Relaxed surfaces of ScTaO4 (P2/c)

Miller indices refer to the conventional cell with roughly a = 4.8 Å, b = 5.7 Å, c = 5.1 Å, beta = 91.7°. A slab's termination, or an adsorbate's site, needn't be the most stable one. Unless it was free, the lattice is the bulk crystal's, which may come from another functional.

A (11-1) slab with H2O added as an adsorbate (2 H, 25 O, 6 Sc and 6 Ta atoms), relaxed in r2SCAN with the first 12 atoms held:
39
Lattice="6.9285 0 0 -3.2468 6.7035 0 0 0 23.2576" pbc="T T F"
O -0.532 4.881 6.309
O 2.135 4.743 6.456
O 4.501 2.752 6.57
O 0.511 2.283 7.123
O 2.757 0.671 7.189
Sc 2.573 2.858 7.159
Ta 0.918 5.896 7.282
Ta -1.003 3.458 7.448
Sc 0.808 0.225 7.657
O 5.628 0.273 8.007
O -2.331 4.957 8.341
O 0.453 4.806 8.701
O 2.757 2.971 9.192
O 5.508 2.842 9.346
O 0.915 0.848 9.601
Sc 5.762 0.934 10.072
Ta 4.168 4.278 10.093
O 3.754 0.439 10.287
O 2.727 5.456 10.423
Ta 2.337 1.636 10.611
Sc 0.739 4.985 10.763
O -1.368 5.061 11.155
O 0.942 3.04 11.391
O 3.729 2.924 11.515
O 6.036 1.056 12.146
O 1.947 0.987 12.42
O 0.823 5.706 12.721
Sc -1.317 5.708 13.074
Ta 0.342 2.274 13.165
Sc 3.872 3.029 13.513
O 3.736 5.145 13.547
O -0.97 3.586 13.583
Ta 2.193 6.556 13.804
O 1.885 3.108 14.187
O 4.376 1.272 14.379
O 0.131 0.92 14.453
H 1.71 3.894 14.763
O 1.759 5.474 15.4
H 1.247 5.837 16.125

A (11-1) slab with H2O added as an adsorbate (2 H, 25 O, 6 Sc and 6 Ta atoms), relaxed in r2SCAN with the first 12 atoms held:
39
Lattice="6.9285 0 0 -3.2468 6.7035 0 0 0 23.2576" pbc="T T F"
O -0.532 4.881 6.309
O 2.135 4.743 6.456
O 4.501 2.752 6.57
O 0.511 2.283 7.123
O 2.757 0.671 7.189
Sc 2.573 2.858 7.159
Ta 0.918 5.896 7.282
Ta -1.003 3.458 7.448
Sc 0.808 0.225 7.657
O 5.628 0.273 8.007
O -2.331 4.957 8.341
O 0.453 4.806 8.701
O 2.756 2.972 9.199
O 5.509 2.842 9.343
O 0.915 0.857 9.597
Sc 5.76 0.938 10.053
Ta 4.165 4.268 10.097
O 3.753 0.448 10.311
O 2.734 5.461 10.427
Ta 2.323 1.641 10.63
Sc 0.746 4.978 10.751
O -1.356 5.047 11.145
O 0.963 3.058 11.415
O 3.726 2.933 11.537
O 6.037 1.062 12.122
O 1.898 0.965 12.414
O 0.837 5.689 12.733
Sc -1.277 5.69 13.055
Ta 0.521 2.409 13.292
Sc 3.903 3.06 13.55
O -0.958 3.608 13.609
O 3.747 5.214 13.561
Ta 2.267 6.686 13.611
O 1.95 3.161 14.209
O 4.344 1.235 14.361
O 0.104 1.023 14.485
H 1.81 4.487 15.113
O 1.863 5.438 15.439
H 1.093 5.648 15.975

A (11-1) slab with H2O added as an adsorbate (2 H, 25 O, 6 Sc and 6 Ta atoms), relaxed in r2SCAN with the first 12 atoms held:
39
Lattice="6.9285 0 0 -3.2468 6.7035 0 0 0 23.2576" pbc="T T F"
O -0.532 4.881 6.309
O 2.135 4.743 6.456
O 4.501 2.752 6.57
O 0.511 2.283 7.123
O 2.757 0.671 7.189
Sc 2.573 2.858 7.159
Ta 0.918 5.896 7.282
Ta -1.003 3.458 7.448
Sc 0.808 0.225 7.657
O 5.628 0.273 8.007
O -2.331 4.957 8.341
O 0.453 4.806 8.701
O 2.766 2.972 9.201
O 5.523 2.847 9.351
O 0.915 0.857 9.589
Sc 5.746 0.927 9.989
Ta 4.181 4.275 10.12
O 3.737 0.44 10.299
O 2.746 5.476 10.467
Ta 2.313 1.65 10.638
Sc 0.723 4.999 10.754
O -1.358 5.056 11.155
O 0.963 3.076 11.402
O 3.716 2.936 11.556
O 6.04 1.11 12.061
O 1.867 0.958 12.408
O 0.87 5.658 12.762
Sc -1.221 5.687 13.187
Ta 0.565 2.463 13.287
Ta 5.586 0.007 13.465
Sc 3.92 3.071 13.577
O -0.96 3.614 13.601
O 3.703 5.252 13.57
O 1.992 3.135 14.192
O 4.364 1.187 14.333
O 0.066 1.064 14.474
H 3.093 0.441 15.038
O -0.914 6.505 15.16
H 1.523 0.342 15.282

A (11-1) slab with NH3 added as an adsorbate (3 H, 1 N, 24 O, 6 Sc and 6 Ta atoms), relaxed in r2SCAN with the first 12 atoms held:
40
Lattice="6.9285 0 0 -3.2468 6.7035 0 0 0 23.2576" pbc="T T F"
O -0.532 4.881 6.309
O 2.135 4.743 6.456
O 4.501 2.752 6.57
O 0.511 2.283 7.123
O 2.757 0.671 7.189
Sc 2.573 2.858 7.159
Ta 0.918 5.896 7.282
Ta -1.003 3.458 7.448
Sc 0.808 0.225 7.657
O 5.628 0.273 8.007
O -2.331 4.957 8.341
O 0.453 4.806 8.701
O 2.758 2.971 9.195
O 5.512 2.842 9.341
O 0.916 0.858 9.594
Sc 5.763 0.94 10.06
Ta 4.166 4.267 10.094
O 3.757 0.445 10.327
O 2.735 5.46 10.432
Ta 2.321 1.64 10.633
Sc 0.748 4.974 10.751
O -1.351 5.041 11.143
O 0.977 3.062 11.418
O 3.73 2.931 11.528
O 6.06 1.069 12.12
O 1.893 0.953 12.406
O 0.841 5.671 12.763
Sc -1.277 5.684 13.053
Ta 0.53 2.414 13.303
Sc 3.902 3.069 13.537
O -0.956 3.613 13.615
O 3.754 5.223 13.591
Ta 2.261 6.691 13.602
O 1.973 3.127 14.196
O 4.336 1.249 14.339
O 0.097 1.033 14.505
H 1.84 4.612 15.441
N 1.947 5.613 15.635
H 2.775 5.738 16.204
H 1.152 5.966 16.156

A (11-1) slab with NH3 added as an adsorbate (3 H, 1 N, 24 O, 6 Sc and 6 Ta atoms), relaxed in r2SCAN with the first 12 atoms held:
40
Lattice="6.9285 0 0 -3.2468 6.7035 0 0 0 23.2576" pbc="T T F"
O -0.532 4.881 6.309
O 2.135 4.743 6.456
O 4.501 2.752 6.57
O 0.511 2.283 7.123
O 2.757 0.671 7.189
Sc 2.573 2.858 7.159
Ta 0.918 5.896 7.282
Ta -1.003 3.458 7.448
Sc 0.808 0.225 7.657
O 5.628 0.273 8.007
O -2.331 4.957 8.341
O 0.453 4.806 8.701
O 2.761 2.975 9.2
O 5.513 2.849 9.343
O 0.925 0.876 9.591
Sc 5.763 0.938 9.998
Ta 4.159 4.254 10.118
O 3.757 0.455 10.325
O 2.738 5.472 10.446
Ta 2.332 1.655 10.656
Sc 0.743 4.977 10.739
O -1.354 5.052 11.146
O 0.962 3.07 11.414
O 3.701 2.96 11.574
O 6.024 1.117 12.057
O 1.857 0.95 12.413
O 0.844 5.65 12.738
Sc -1.252 5.677 13.055
Ta 0.543 2.463 13.299
Ta 5.556 0.011 13.462
O -0.968 3.636 13.598
O 3.722 5.284 13.628
Sc 3.912 3.065 13.725
O 1.952 3.155 14.212
O 4.332 1.111 14.351
O 0.042 1.077 14.475
N 4.249 3.379 16.018
H 5.135 2.948 16.256
H 4.228 4.326 16.373
H 3.512 2.849 16.467

A (11-1) slab with NH3 added as an adsorbate (3 H, 1 N, 24 O, 6 Sc and 6 Ta atoms), relaxed in r2SCAN with the first 12 atoms held:
40
Lattice="6.9285 0 0 -3.2468 6.7035 0 0 0 23.2576" pbc="T T F"
O -0.532 4.881 6.309
O 2.135 4.743 6.456
O 4.501 2.752 6.57
O 0.511 2.283 7.123
O 2.757 0.671 7.189
Sc 2.573 2.858 7.159
Ta 0.918 5.896 7.282
Ta -1.003 3.458 7.448
Sc 0.808 0.225 7.657
O 5.628 0.273 8.007
O -2.331 4.957 8.341
O 0.453 4.806 8.701
O 2.766 2.97 9.202
O 5.524 2.849 9.351
O 0.914 0.856 9.592
Sc 5.741 0.927 9.986
Ta 4.181 4.278 10.121
O 3.733 0.439 10.298
O 2.743 5.475 10.468
Ta 2.312 1.652 10.638
Sc 0.718 4.995 10.759
O -1.362 5.054 11.164
O 0.973 3.076 11.412
O 3.722 2.933 11.55
O 6.053 1.12 12.045
O 1.891 0.967 12.425
O 0.867 5.658 12.756
Sc -1.228 5.706 13.195
Ta 0.574 2.462 13.302
Ta 5.585 0.016 13.445
Sc 3.922 3.062 13.566
O -0.952 3.616 13.622
O 3.701 5.249 13.567
O 1.995 3.144 14.217
O 4.389 1.197 14.318
O 0.076 1.053 14.462
H 3.087 0.279 15.364
N -0.906 6.28 15.384
H 1.476 0.046 15.644
H -0.682 5.566 16.065

A (11-1) slab (24 O, 6 Sc and 6 Ta atoms), relaxed in r2SCAN with the first 12 atoms held:
36
Lattice="6.9285 0 0 -3.2468 6.7035 0 0 0 23.2576" pbc="T T F"
O -0.532 4.881 6.309
O 2.135 4.743 6.456
O 4.501 2.752 6.57
O 0.511 2.283 7.123
O 2.757 0.671 7.189
Sc 2.573 2.858 7.159
Ta 0.918 5.896 7.282
Ta -1.003 3.458 7.448
Sc 0.808 0.225 7.657
O 5.628 0.273 8.007
O -2.331 4.957 8.341
O 0.453 4.806 8.701
O 2.767 2.977 9.201
O 5.524 2.85 9.353
O 0.918 0.855 9.59
Sc 5.746 0.928 9.997
Ta 4.17 4.262 10.112
O 3.735 0.438 10.294
O 2.749 5.474 10.461
Ta 2.314 1.649 10.642
Sc 0.739 4.985 10.759
O -1.362 5.057 11.165
O 0.959 3.062 11.401
O 3.717 2.935 11.554
O 6.03 1.107 12.054
O 1.887 0.955 12.413
O 0.856 5.639 12.748
Sc -1.253 5.687 13.098
Ta 0.558 2.455 13.306
Ta 5.567 0.015 13.473
Sc 3.911 3.053 13.595
O -0.956 3.629 13.632
O 3.727 5.241 13.566
O 1.983 3.16 14.184
O 4.349 1.168 14.299
O 0.088 1.031 14.445
